Relaxed point defects in HfTiO4 (P21212)

Each is one defect in a periodic cell, named by the atoms that it adds and removes. Nearby atoms may have rearranged, and its site needn't be the most stable one. Unless it was free, the lattice is the bulk crystal's, which may come from another functional.

Fe in place of one Ti atom (FeHf32O128Ti31, charge +1, atomic moments summing to 2.9 μB), relaxed in r2SCAN:
192
Lattice="9.4134 10.1664 0 9.4134 -10.1664 0 9.4134 0 -11.2706" pbc="T T T"
Hf 14.114 -5.091 -10.815
Hf 18.822 -5.09 -10.804
Hf 9.417 0.008 -10.8
Hf 14.122 0.004 -10.813
Hf 18.827 0.001 -10.809
Hf 23.53 -0.006 -10.805
Hf 14.122 5.089 -10.806
Hf 18.825 5.082 -10.809
O 15.153 -3.364 -10.454
O 13.085 -1.72 -10.454
O 17.806 -1.734 -10.456
O 19.846 6.816 -10.456
O 17.804 -6.84 -10.404
O 19.875 -3.399 -10.439
O 22.499 -1.726 -10.448
O 15.148 1.724 -10.447
O 19.86 1.72 -10.448
O 24.571 1.714 -10.445
O 10.433 1.761 -10.402
O 13.082 3.368 -10.445
O 17.791 3.363 -10.447
O 22.504 3.357 -10.448
O 15.154 6.808 -10.448
O 17.778 8.482 -10.439
O 15.236 -5.972 -9.163
O 13.021 -4.194 -9.165
O 17.727 -4.202 -9.165
O 22.423 -4.202 -9.155
O 10.513 -0.883 -9.165
O 15.218 -0.891 -9.165
O 19.931 -0.893 -9.161
O 24.643 -0.882 -9.156
O 13.003 0.886 -9.162
O 17.722 0.884 -9.159
O 22.435 0.889 -9.154
O 15.216 4.192 -9.154
O 19.929 4.198 -9.159
O 17.722 5.975 -9.16
O 17.762 -9.214 -9.145
O 19.887 -6.034 -9.143
Fe 18.828 -7.622 -8.94
Ti 14.128 -2.548 -8.912
Ti 18.837 -2.531 -8.872
Ti 23.534 -2.541 -8.868
Ti 14.121 2.546 -8.87
Ti 18.826 2.541 -8.87
Ti 23.533 2.536 -8.87
Ti 18.816 7.613 -8.872
Ti 11.767 -5.086 -8.031
Ti 16.46 -5.049 -8.048
Ti 11.795 -0.054 -8.046
Ti 7.066 0.001 -8.017
Ti 16.472 0.001 -8.03
Ti 21.181 0.002 -8.025
Ti 11.763 5.084 -8.014
Ti 16.472 5.08 -8.024
O 17.68 -6.818 -7.793
O 15.383 -3.444 -7.763
O 12.856 -1.641 -7.762
O 10.544 1.75 -7.793
O 15.392 -8.51 -7.746
O 12.878 -6.734 -7.74
O 10.668 -3.427 -7.745
O 20.076 -3.429 -7.744
O 8.164 -1.654 -7.744
O 17.573 -1.656 -7.746
O 22.283 -1.653 -7.74
O 15.361 1.65 -7.739
O 20.079 1.655 -7.738
O 12.845 3.424 -7.747
O 17.574 3.427 -7.738
O 15.37 6.735 -7.741
O 15.486 -5.927 -6.474
O 12.814 -4.254 -6.46
O 17.507 -4.271 -6.465
O 10.735 -0.813 -6.465
O 15.424 -0.83 -6.46
O 12.754 0.841 -6.474
O 22.218 0.822 -6.45
O 15.434 4.26 -6.45
O 12.798 5.897 -6.462
O 17.505 5.901 -6.45
O 15.441 9.352 -6.461
O 20.147 -0.819 -6.449
O 8.097 0.792 -6.447
O 17.5 0.815 -6.45
O 10.73 4.292 -6.445
O 20.153 4.268 -6.45
Hf 16.496 -7.654 -6.093
Hf 11.755 -2.555 -6.088
Hf 16.482 -2.533 -6.094
Hf 21.179 -2.539 -6.095
Hf 16.469 2.539 -6.091
Hf 21.183 2.543 -6.091
Hf 11.744 2.57 -6.092
Hf 16.472 7.623 -6.096
Hf 9.409 -5.092 -5.172
Hf 14.144 -5.091 -5.198
Hf 4.707 0 -5.171
Hf 9.423 -0.012 -5.165
Hf 14.096 0.007 -5.196
Hf 18.827 0.006 -5.173
Hf 9.403 5.093 -5.163
Hf 14.12 5.082 -5.17
O 13.1 -6.804 -4.82
O 10.445 -3.369 -4.812
O 15.158 -3.365 -4.828
O 8.38 -1.731 -4.812
O 13.081 -1.719 -4.828
O 17.793 -1.718 -4.815
O 5.758 1.718 -4.819
O 10.442 1.72 -4.822
O 15.138 1.72 -4.82
O 19.865 1.724 -4.806
O 8.383 3.361 -4.821
O 13.067 3.364 -4.819
O 17.787 3.357 -4.806
O 10.445 6.813 -4.812
O 15.151 6.805 -4.816
O 13.087 8.444 -4.815
O 13.021 -9.273 -3.524
O 10.517 -5.974 -3.522
O 15.224 -5.967 -3.531
O 8.31 -4.204 -3.519
O 13.025 -4.204 -3.544
O 17.723 -4.189 -3.524
O 5.809 -0.889 -3.526
O 10.515 -0.895 -3.524
O 15.214 -0.881 -3.543
O 19.927 -0.88 -3.52
O 8.311 0.886 -3.527
O 13.014 0.882 -3.532
O 17.722 0.889 -3.522
O 10.515 4.195 -3.526
O 15.218 4.189 -3.524
O 13.016 5.971 -3.526
Ti 14.125 -7.617 -3.236
Ti 9.408 -2.549 -3.231
Ti 14.12 -2.542 -3.247
Ti 18.83 -2.536 -3.232
Ti 9.412 2.541 -3.234
Ti 14.114 2.532 -3.235
Ti 18.826 2.54 -3.227
Ti 14.12 7.624 -3.234
Ti 7.057 -5.091 -2.395
Ti 11.773 -5.075 -2.407
Ti 2.355 0.006 -2.395
Ti 7.059 0.004 -2.398
Ti 11.767 -0.007 -2.393
Ti 16.465 -0.009 -2.406
Ti 7.057 5.088 -2.392
Ti 11.765 5.08 -2.397
O 10.658 -8.509 -2.085
O 8.167 -6.741 -2.086
O 12.868 -6.739 -2.099
O 5.959 -3.435 -2.105
O 10.667 -3.432 -2.107
O 15.371 -3.422 -2.111
O 8.16 -1.657 -2.105
O 12.868 -1.662 -2.111
O 17.571 -1.652 -2.107
O 3.453 -1.649 -2.105
O 5.956 1.656 -2.106
O 10.664 1.651 -2.108
O 15.37 1.655 -2.099
O 8.161 3.43 -2.107
O 12.869 3.426 -2.106
O 10.664 6.739 -2.105
O 10.731 -5.901 -0.811
O 8.093 -4.276 -0.807
O 12.806 -4.266 -0.825
O 6.025 -0.822 -0.818
O 10.735 -0.828 -0.815
O 15.433 -0.817 -0.824
O 3.377 0.827 -0.806
O 8.091 0.818 -0.817
O 12.8 0.816 -0.818
O 17.51 0.817 -0.811
O 6.025 4.266 -0.817
O 10.734 4.264 -0.817
O 15.449 4.255 -0.807
O 8.091 5.91 -0.815
O 12.8 5.906 -0.818
O 10.732 9.36 -0.805
Hf 11.774 -7.608 -0.457
Hf 11.768 -2.55 -0.456
Hf 7.066 -2.542 -0.465
Hf 16.471 -2.534 -0.455
Hf 7.061 2.543 -0.456
Hf 11.764 2.538 -0.457
Hf 16.466 2.524 -0.456
Hf 11.759 7.626 -0.463
